Relaxed structures: Pm-3m KMgF3(110) on I-42d CuGaSe2(101)

3 cells of KMgF3(110) on 2 of CuGaSe2(101), with [1-10] along [010]; the film is strained by +4.5% and +0.1% in the plane and −1.2% along its normal. The learned potential PET-MAD placed the film on the substrate, for up to three pairs of terminations. DFT then relaxed up to 6 Å on each side of the interface, with the rest of the substrate held and the rest of the film rigid, and the same atoms of each slab alone.

The interface (20 Cu, 63 F, 20 Ga, 21 K, 21 Mg and 40 Se atoms), relaxed in r2SCAN+rVV10:
185
Lattice="5.5943 0 0 0 12.3769 0 0 0 57.6" pbc="T T F"
Se 3.815 1.667 6.769
Se 1.018 7.855 6.769
Cu 5.514 0.382 7.459
Cu 2.717 6.571 7.459
Cu 5.272 2.949 8.055
Cu 2.475 9.137 8.055
Se 4.3 5.226 8.352
Se 1.503 11.415 8.352
Ga 2.882 1.01 8.86
Ga 0.085 7.199 8.86
Se 1.42 2.841 9.605
Se 4.217 9.029 9.605
Ga 2.802 4.752 10.202
Ga 0.004 10.941 10.202
Se 4.192 0.419 10.84
Se 1.395 6.607 10.84
Cu 5.589 2.265 11.444
Cu 2.792 8.454 11.444
Se 4.217 4.126 12.067
Se 1.42 10.314 12.067
Cu 0 5.989 12.691
Cu 2.797 12.177 12.691
Se 1.399 1.654 13.296
Se 4.196 7.842 13.296
Ga 2.797 3.527 13.939
Ga 0 9.715 13.939
Se 1.377 5.39 14.563
Se 4.174 11.579 14.563
Ga 0 1.065 15.186
Ga 2.797 7.253 15.186
Se 4.196 2.938 15.829
Se 1.399 9.126 15.829
Cu 0 4.791 16.434
Cu 2.797 10.98 16.434
Se 1.42 0.466 17.058
Se 4.217 6.654 17.058
Cu 2.797 2.329 17.681
Cu 0 8.518 17.681
Se 1.399 4.183 18.286
Se 4.196 10.371 18.286
Ga 2.797 6.055 18.929
Ga 0 12.244 18.929
Se 4.174 1.73 19.553
Se 1.377 7.919 19.553
Ga 0 3.593 20.177
Ga 2.797 9.782 20.177
Se 4.196 5.466 20.82
Se 1.399 11.655 20.82
Cu 2.797 1.131 21.424
Cu 0 7.32 21.424
Se 1.42 2.994 22.048
Se 4.217 9.183 22.048
Cu 2.797 4.858 22.672
Cu 0 11.046 22.672
Se 4.196 0.523 23.276
Se 1.399 6.711 23.276
Ga 0 2.396 23.919
Ga 2.797 8.584 23.919
Se 4.174 4.259 24.543
Se 1.377 10.447 24.543
Ga 0 6.122 25.167
Ga 2.797 12.31 25.167
Se 1.38 1.784 25.81
Se 4.196 7.985 25.823
Cu 2.722 3.673 26.355
Cu 5.588 9.852 26.418
Se 4.215 11.714 27.049
Se 1.402 5.542 27.056
Cu 0.09 1.127 27.74
Cu 2.856 7.342 27.71
Se 4.241 3.045 28.093
Se 1.457 9.22 28.221
Ga 5.489 4.962 28.861
Ga 2.782 11.152 28.937
Se 1.429 0.619 29.66
Se 4.072 6.73 29.688
Ga 2.759 2.588 29.858
Ga 5.529 8.626 29.952
Se 1.2 4.15 30.691
Se 4.267 10.495 30.687
F 3.811 2.73 31.527
F 0.843 7.809 31.481
F 1.43 11.182 32.073
K 2.537 0.894 32.948
Mg 5.295 3.056 32.851
F 5.387 1.034 33.036
F 5.281 5.292 33.029
K 2.662 5.222 33.096
Mg 5.438 7.291 33.088
K 2.534 9.27 33.064
Mg 5.462 11.322 33.078
F 5.293 9.261 33.319
F 1.206 3.146 34.204
F 3.982 3.147 34.32
F 3.932 7.212 34.321
F 3.874 11.397 34.285
F 1.243 7.189 34.384
F 1.03 11.386 34.656
Mg 2.576 3.104 35.712
F 2.587 1.077 35.764
K 5.369 1.081 35.751
K 5.389 5.134 35.754
F 2.59 5.168 35.781
Mg 2.607 7.24 35.792
F 2.611 9.29 35.81
Mg 2.59 11.378 35.79
K 5.395 9.331 35.866
F 1.167 3.12 37.105
F 3.979 3.121 37.142
F 4.017 7.224 37.145
F 4.045 11.38 37.121
F 1.206 7.235 37.166
F 1.281 11.363 37.266
K 2.599 1.053 38.547
F 5.396 1.053 38.547
Mg 5.396 3.115 38.547
K 2.599 5.178 38.547
F 5.396 5.178 38.547
Mg 5.396 7.241 38.547
K 2.599 9.304 38.547
F 5.396 9.304 38.547
Mg 5.396 11.367 38.547
F 1.2 3.115 39.927
F 3.997 3.115 39.927
F 1.2 7.241 39.927
F 3.997 7.241 39.927
F 1.2 11.367 39.927
F 3.997 11.367 39.927
F 2.599 1.053 41.307
K 5.396 1.053 41.307
Mg 2.599 3.115 41.307
F 2.599 5.178 41.307
K 5.396 5.178 41.307
Mg 2.599 7.241 41.307
F 2.599 9.304 41.307
K 5.396 9.304 41.307
Mg 2.599 11.367 41.307
F 1.2 3.115 42.687
F 3.997 3.115 42.687
F 1.2 7.241 42.687
F 3.997 7.241 42.687
F 1.2 11.367 42.687
F 3.997 11.367 42.687
K 2.599 1.053 44.067
F 5.396 1.053 44.067
Mg 5.396 3.115 44.067
K 2.599 5.178 44.067
F 5.396 5.178 44.067
Mg 5.396 7.241 44.067
K 2.599 9.304 44.067
F 5.396 9.304 44.067
Mg 5.396 11.367 44.067
F 1.2 3.115 45.447
F 3.997 3.115 45.447
F 1.2 7.241 45.447
F 3.997 7.241 45.447
F 1.2 11.367 45.447
F 3.997 11.367 45.447
F 2.608 1.053 46.839
K 5.368 1.051 46.802
Mg 2.587 3.116 46.848
F 2.608 5.178 46.839
K 5.368 5.177 46.802
Mg 2.587 7.242 46.848
F 2.608 9.304 46.839
K 5.368 9.302 46.802
Mg 2.587 11.368 46.848
F 1.07 3.115 48.07
F 1.07 7.241 48.07
F 1.07 11.366 48.07
F 3.821 3.117 48.408
F 3.821 7.242 48.408
F 3.821 11.368 48.408
Mg 5.424 3.116 49.51
Mg 5.424 7.242 49.51
Mg 5.424 11.367 49.51
F 5.193 1.054 49.575
F 5.193 5.18 49.575
F 5.193 9.306 49.575
K 2.411 1.056 49.819
K 2.411 5.182 49.819
K 2.411 9.307 49.819
F 1.158 3.118 50.812
F 1.158 7.244 50.812
F 1.158 11.369 50.812

The strained slab of Pm-3m KMgF3(110) alone (63 F, 21 K and 21 Mg atoms), relaxed in r2SCAN+rVV10:
105
Lattice="5.5943 0 0 0 12.3769 0 0 0 32" pbc="T T F"
F 3.837 3.123 6.528
F 1.292 7.239 6.527
F 1.292 11.381 6.527
K 2.571 1.061 7.466
K 2.57 5.183 7.476
K 2.491 9.309 7.486
F 5.379 1.063 7.735
F 5.38 5.18 7.737
F 5.251 9.31 7.707
Mg 5.217 3.122 7.777
Mg 5.511 7.245 7.778
Mg 5.51 11.374 7.779
F 1.289 3.121 8.85
F 3.867 7.208 8.856
F 3.866 11.411 8.854
F 4.086 3.121 9.284
F 1.086 7.294 9.27
F 1.084 11.324 9.271
F 2.575 1.056 10.442
Mg 2.565 3.12 10.444
F 2.575 5.184 10.441
Mg 2.621 7.247 10.441
F 2.672 9.309 10.445
Mg 2.621 11.372 10.441
K 5.386 1.057 10.484
K 5.387 5.184 10.483
K 5.414 9.309 10.5
F 1.123 3.12 11.768
F 4.073 7.231 11.772
F 4.073 11.386 11.772
F 3.916 3.12 11.921
F 1.282 7.259 11.914
F 1.282 11.358 11.915
K 2.608 1.056 13.232
F 5.405 1.056 13.232
Mg 5.405 3.119 13.232
K 2.608 5.182 13.232
F 5.405 5.182 13.232
Mg 5.405 7.245 13.232
K 2.608 9.308 13.232
F 5.405 9.308 13.232
Mg 5.405 11.371 13.232
F 1.209 3.119 14.612
F 4.006 3.119 14.612
F 1.209 7.245 14.612
F 4.006 7.245 14.612
F 1.209 11.371 14.612
F 4.006 11.371 14.612
F 2.608 1.056 15.992
K 5.405 1.056 15.992
Mg 2.608 3.119 15.992
F 2.608 5.182 15.992
K 5.405 5.182 15.992
Mg 2.608 7.245 15.992
F 2.608 9.308 15.992
K 5.405 9.308 15.992
Mg 2.608 11.371 15.992
F 1.209 3.119 17.372
F 4.006 3.119 17.372
F 1.209 7.245 17.372
F 4.006 7.245 17.372
F 1.209 11.371 17.372
F 4.006 11.371 17.372
K 2.608 1.056 18.753
F 5.405 1.056 18.753
Mg 5.405 3.119 18.753
K 2.608 5.182 18.753
F 5.405 5.182 18.753
Mg 5.405 7.245 18.753
K 2.608 9.308 18.753
F 5.405 9.308 18.753
Mg 5.405 11.371 18.753
F 1.209 3.119 20.133
F 4.006 3.119 20.133
F 1.209 7.245 20.133
F 4.006 7.245 20.133
F 1.209 11.371 20.133
F 4.006 11.371 20.133
F 2.617 1.057 21.524
K 5.377 1.055 21.487
Mg 2.597 3.12 21.534
F 2.617 5.182 21.524
K 5.377 5.181 21.487
Mg 2.597 7.246 21.534
F 2.617 9.308 21.524
K 5.377 9.306 21.487
Mg 2.597 11.371 21.534
F 1.079 3.119 22.756
F 1.079 7.245 22.756
F 1.079 11.37 22.756
F 3.83 3.121 23.093
F 3.83 7.246 23.093
F 3.83 11.372 23.093
Mg 5.433 3.12 24.196
Mg 5.433 7.245 24.196
Mg 5.433 11.371 24.196
F 5.202 1.058 24.26
F 5.202 5.184 24.26
F 5.202 9.31 24.26
K 2.42 1.06 24.505
K 2.42 5.186 24.505
K 2.42 9.311 24.505
F 1.167 3.122 25.497
F 1.167 7.247 25.497
F 1.167 11.373 25.497

The interface (20 Cu, 63 F, 20 Ga, 21 K, 21 Mg and 40 Se atoms), relaxed in r2SCAN+rVV10:
185
Lattice="5.5943 0 0 0 12.3769 0 0 0 57.6" pbc="T T F"
Se 4.212 5.305 6.71
Se 1.415 11.493 6.71
Se 1.314 2.914 7.721
Se 4.111 9.103 7.721
Ga 2.404 0.838 7.898
Ga 5.201 7.027 7.898
Ga 2.785 4.657 8.495
Ga 5.582 10.845 8.495
Se 4.281 0.423 9.274
Se 1.484 6.612 9.274
Cu 0.112 2.336 9.714
Cu 2.91 8.524 9.714
Se 4.198 4.105 10.411
Se 1.401 10.294 10.411
Cu 5.562 5.978 11.027
Cu 2.765 12.167 11.027
Se 1.393 1.666 11.646
Se 4.191 7.855 11.646
Ga 2.797 3.527 12.287
Ga 0 9.715 12.287
Se 1.377 5.39 12.91
Se 4.174 11.579 12.91
Ga 0 1.065 13.534
Ga 2.797 7.253 13.534
Se 4.196 2.938 14.177
Se 1.399 9.126 14.177
Cu 0 4.791 14.782
Cu 2.797 10.98 14.782
Se 1.42 0.466 15.405
Se 4.217 6.654 15.405
Cu 2.797 2.329 16.029
Cu 0 8.518 16.029
Se 1.399 4.183 16.634
Se 4.196 10.371 16.634
Ga 2.797 6.055 17.277
Ga 0 12.244 17.277
Se 4.174 1.73 17.901
Se 1.377 7.919 17.901
Ga 0 3.593 18.524
Ga 2.797 9.782 18.524
Se 4.196 5.466 19.167
Se 1.399 11.655 19.167
Cu 2.797 1.131 19.772
Cu 0 7.32 19.772
Se 1.42 2.994 20.396
Se 4.217 9.183 20.396
Cu 2.797 4.858 21.019
Cu 0 11.046 21.019
Se 4.196 0.523 21.624
Se 1.399 6.711 21.624
Ga 0 2.396 22.267
Ga 2.797 8.584 22.267
Se 4.174 4.259 22.891
Se 1.377 10.447 22.891
Ga 0 6.122 23.515
Ga 2.797 12.31 23.515
Se 1.399 1.806 24.158
Se 4.196 7.995 24.158
Cu 2.797 3.66 24.762
Cu 0 9.848 24.762
Se 1.42 5.523 25.386
Se 4.217 11.711 25.386
Cu 0 1.19 26.004
Cu 2.77 7.398 25.986
Se 4.231 3.064 26.593
Se 1.385 9.243 26.622
Ga 0.021 4.94 27.271
Ga 2.803 11.09 27.269
Se 1.423 0.628 27.84
Se 4.168 6.796 27.833
Ga 2.846 2.512 28.5
Ga 0.032 8.597 28.543
Se 1.516 4.438 29.121
Se 4.249 10.568 29.186
Cu 5.31 0.371 29.389
Cu 2.886 6.476 29.745
Cu 0.188 2.852 30.111
Cu 2.453 9.712 30.312
Se 3.822 1.79 30.549
Se 1.136 7.839 30.482
F 3.907 6.651 31.646
F 1.371 10.985 31.763
F 1.079 2.676 32.015
K 5.415 4.829 32.801
K 5.57 0.605 33.042
Mg 2.595 2.692 33.137
F 2.6 4.764 33.137
Mg 2.718 6.834 33.088
K 5.417 8.952 33.052
F 2.731 8.935 33.172
Mg 2.577 10.988 33.203
F 2.722 0.611 33.273
F 4.205 2.754 34.261
F 1.162 6.875 34.275
F 4.169 10.949 34.315
F 4.014 6.837 34.505
F 1.292 10.946 34.597
F 1.405 2.668 34.664
F 5.4 0.643 35.849
Mg 5.446 2.727 35.822
K 2.655 4.771 35.839
F 5.461 4.785 35.825
Mg 5.451 6.825 35.816
F 5.436 8.894 35.847
K 2.634 0.662 35.912
K 2.644 8.871 35.872
Mg 5.423 10.963 35.865
F 3.982 2.725 37.162
F 1.287 6.84 37.17
F 3.98 10.948 37.183
F 1.169 2.707 37.306
F 4.073 6.835 37.251
F 1.188 10.964 37.286
F 2.636 0.648 38.619
K 5.433 0.648 38.619
Mg 2.636 2.711 38.619
F 2.636 4.773 38.619
K 5.433 4.773 38.619
Mg 2.636 6.836 38.619
F 2.636 8.899 38.619
K 5.433 8.899 38.619
Mg 2.636 10.962 38.619
F 1.237 2.711 39.999
F 4.034 2.711 39.999
F 1.237 6.836 39.999
F 4.034 6.836 39.999
F 1.237 10.962 39.999
F 4.034 10.962 39.999
K 2.636 0.648 41.379
F 5.433 0.648 41.379
Mg 5.433 2.711 41.379
K 2.636 4.773 41.379
F 5.433 4.773 41.379
Mg 5.433 6.836 41.379
K 2.636 8.899 41.379
F 5.433 8.899 41.379
Mg 5.433 10.962 41.379
F 1.237 2.711 42.759
F 4.034 2.711 42.759
F 1.237 6.836 42.759
F 4.034 6.836 42.759
F 1.237 10.962 42.759
F 4.034 10.962 42.759
F 2.636 0.648 44.139
K 5.433 0.648 44.139
Mg 2.636 2.711 44.139
F 2.636 4.773 44.139
K 5.433 4.773 44.139
Mg 2.636 6.836 44.139
F 2.636 8.899 44.139
K 5.433 8.899 44.139
Mg 2.636 10.962 44.139
F 1.237 2.711 45.52
F 4.034 2.711 45.52
F 1.237 6.836 45.52
F 4.034 6.836 45.52
F 1.237 10.962 45.52
F 4.034 10.962 45.52
K 2.664 0.646 46.874
F 5.424 0.648 46.911
Mg 5.444 2.711 46.921
K 2.664 4.772 46.874
F 5.424 4.774 46.911
Mg 5.444 6.837 46.921
K 2.664 8.898 46.874
F 5.424 8.899 46.911
Mg 5.444 10.963 46.921
F 1.367 2.71 48.142
F 1.367 6.836 48.142
F 1.367 10.961 48.142
F 4.211 2.712 48.48
F 4.211 6.838 48.48
F 4.211 10.963 48.48
F 2.839 0.65 49.647
Mg 2.608 2.711 49.583
F 2.839 4.775 49.647
Mg 2.608 6.837 49.583
F 2.839 8.901 49.647
Mg 2.608 10.962 49.583
K 0.027 0.651 49.891
K 0.027 4.777 49.891
K 0.027 8.903 49.891
F 1.28 2.713 50.884
F 1.28 6.839 50.884
F 1.28 10.964 50.884
